Relaxed structures from a DFT study of C on O's site in Al2O3 (R-3c)

They can include metastable forms, forms that only their symmetry keeps from distorting, and reference structures, such as a clean host or a free molecule. Many lattices were held, and may come from another functional. Learned potentials proposed many of the starting structures, and made any amorphous part.

A supercell with the defect (76 Al, 1 C and 113 O atoms, charge -1, net moment 1 μB), relaxed in HSE06:
190
Lattice="4.7596 10.9917 -4.3321 7.1393 -9.6178 -4.3321 -11.8989 -1.374 -4.3321" pbc="T T T"
Al 0.001 -0.007 -11.087
Al 0.007 -2.756 -10.602
Al -2.374 1.371 -10.59
Al 2.382 1.373 -10.595
O -3.111 -5.386 -9.751
O -0.919 -4.127 -9.754
O -3.096 -2.866 -9.763
O 1.653 -2.861 -9.751
O -0.713 -1.275 -9.783
O -3.301 -0.001 -9.759
O 1.468 -0.008 -9.759
O -0.711 1.265 -9.777
O 1.653 2.857 -9.752
O 4.032 -1.259 -9.747
O 6.207 0.01 -9.731
O 4.025 1.264 -9.742
O -3.105 2.857 -9.747
O -0.921 4.116 -9.748
O -3.11 5.378 -9.747
Al -4.761 -5.497 -8.905
Al 0.002 -5.495 -8.906
Al -2.361 -1.369 -8.92
Al 2.388 -1.38 -8.905
Al 7.141 -1.366 -8.905
Al -4.753 2.743 -8.89
Al 0.002 2.74 -8.908
Al 4.752 2.749 -8.893
Al -2.385 6.861 -8.904
Al 0.028 -0.002 -8.451
Al -4.762 -8.246 -8.43
Al -2.385 -4.124 -8.429
Al 2.379 -4.121 -8.422
Al -4.742 -0.005 -8.403
Al 4.763 0.004 -8.42
Al 9.519 0.001 -8.435
Al -2.376 4.108 -8.414
Al 2.38 4.12 -8.425
Al -4.758 8.24 -8.431
O -1.599 -0.127 -7.677
O -3.834 -9.622 -7.591
O -6.41 -8.356 -7.582
O -1.654 -8.356 -7.581
O -4.034 -6.764 -7.583
O 0.715 -6.747 -7.569
O -6.222 -5.503 -7.584
O -1.465 -5.495 -7.581
O 3.295 -5.472 -7.555
O -4.039 -4.247 -7.59
O 0.727 -4.231 -7.583
O 5.494 -4.223 -7.58
O -1.643 -2.652 -7.591
O -6.419 -2.644 -7.585
O 3.114 -2.633 -7.582
O 7.87 -2.635 -7.581
O -3.846 -1.425 -7.642
O 0.94 -1.378 -7.593
O 5.684 -1.373 -7.58
O 10.446 -1.378 -7.593
O -6.405 -0.118 -7.573
O 3.116 -0.111 -7.58
O 7.869 -0.112 -7.581
O -4.016 1.49 -7.579
O 0.755 1.489 -7.606
O 5.486 1.489 -7.57
O 10.249 1.485 -7.589
O -6.214 2.747 -7.578
O -1.44 2.742 -7.588
O 8.062 2.748 -7.574
O 3.306 2.75 -7.579
O -4.03 4.014 -7.587
O 0.736 4.016 -7.58
O 5.485 4.015 -7.567
O -6.408 5.606 -7.583
O -1.653 5.601 -7.576
O 3.108 5.607 -7.581
O -3.841 6.865 -7.583
O 0.921 6.862 -7.577
O -6.406 8.128 -7.596
O -1.659 8.121 -7.574
O -4.03 9.727 -7.583
Al -7.141 -6.873 -6.733
Al -2.384 -6.872 -6.739
Al 2.365 -6.846 -6.712
Al -4.768 -2.754 -6.737
Al 0.006 -2.743 -6.742
Al 4.762 -2.744 -6.736
Al 9.523 -2.746 -6.742
Al -2.303 1.315 -6.718
Al -7.132 1.375 -6.73
Al 2.384 1.373 -6.738
Al 7.141 1.373 -6.728
Al -4.755 5.487 -6.735
Al 0 5.501 -6.735
Al 4.758 5.5 -6.735
Al -2.38 9.615 -6.735
Al -4.763 -5.502 -6.258
Al -0.01 -5.493 -6.257
Al 4.755 -5.497 -6.254
Al -7.151 -1.383 -6.254
Al -2.392 -1.416 -6.28
Al 2.381 -1.371 -6.256
Al 7.144 -1.372 -6.256
Al -9.522 2.745 -6.258
Al 0.024 2.769 -6.263
Al -2.379 6.874 -6.26
Al 2.379 6.878 -6.26
Al 7.138 6.867 -6.255
Al 2.376 -9.598 -6.243
Al -4.728 2.728 -6.238
Al 4.765 2.749 -6.248
O 4.03 -9.728 -5.404
O 1.634 -8.124 -5.381
O 6.407 -8.128 -5.416
O -0.926 -6.87 -5.411
O 3.833 -6.852 -5.386
O -3.111 -5.622 -5.415
O 1.641 -5.603 -5.405
O 6.41 -5.605 -5.416
O -5.504 -4.036 -5.415
O -0.729 -4.016 -5.414
O 4.034 -4.006 -5.409
O -8.076 -2.759 -5.417
O -3.323 -2.816 -5.433
O 1.47 -2.755 -5.42
O 6.218 -2.747 -5.416
O -10.253 -1.488 -5.42
O -5.54 -1.537 -5.398
O -0.698 -1.506 -5.432
O 4.032 -1.485 -5.416
O -7.878 0.109 -5.417
C -3.12 0.092 -5.415
O 1.655 0.114 -5.416
O 6.408 0.112 -5.422
O -10.445 1.374 -5.416
O -5.716 1.389 -5.399
O -0.836 1.427 -5.425
O 3.843 1.374 -5.41
O -7.881 2.642 -5.41
O 1.675 2.647 -5.421
O 6.413 2.635 -5.407
O -3.104 2.736 -5.404
O -5.486 4.235 -5.413
O 4.035 4.237 -5.411
O -0.713 4.256 -5.414
O -3.302 5.519 -5.408
O 1.466 5.502 -5.412
O 6.218 5.494 -5.411
O -0.726 6.768 -5.415
O 4.032 6.758 -5.419
O 1.654 8.354 -5.408
O 6.406 8.351 -5.42
O 3.835 9.619 -5.423
Al 4.756 -8.24 -4.573
Al -2.384 -4.133 -4.576
Al 2.379 -4.12 -4.569
Al -9.523 -0.003 -4.578
Al -4.791 -0.031 -4.551
Al -0.03 0.018 -4.591
Al 4.766 0 -4.569
Al 2.387 4.126 -4.57
Al -2.369 4.152 -4.566
Al 4.757 8.246 -4.582
Al 2.375 -6.872 -4.077
Al -4.763 -2.756 -4.095
Al 4.757 -2.751 -4.092
Al -0.003 -2.74 -4.101
Al -7.142 1.381 -4.089
Al -2.467 1.412 -4.113
Al 2.377 1.373 -4.092
Al 0.008 5.502 -4.093
Al 4.767 5.492 -4.088
O -1.659 -2.856 -3.256
O 0.726 -1.26 -3.254
O -1.459 0.016 -3.251
O 0.925 4.122 -3.25
O 3.111 5.385 -3.251
O 3.103 -5.382 -3.241
O 0.919 -4.118 -3.249
O 3.106 -2.861 -3.249
O -4.071 -1.294 -3.188
O -6.235 0.001 -3.24
O 3.301 -0.002 -3.249
O -4.069 1.3 -3.154
O 0.736 1.266 -3.243
O -1.662 2.873 -3.243
O 3.113 2.861 -3.246
Al -2.393 -1.359 -2.427
Al 2.37 -1.375 -2.411
Al -0.01 2.746 -2.416
Al -0.008 0.003 -1.94
